Relaxed crystal structures

FeZn (Pm-3m), no spin, relaxed in r2SCAN:
{"group": "Pm-3m", "cell": {"a": 2.847}, "sites": [["Fe", "1a", 0, 0, 0], ["Zn", "1b", 0.5, 0.5, 0.5]]}
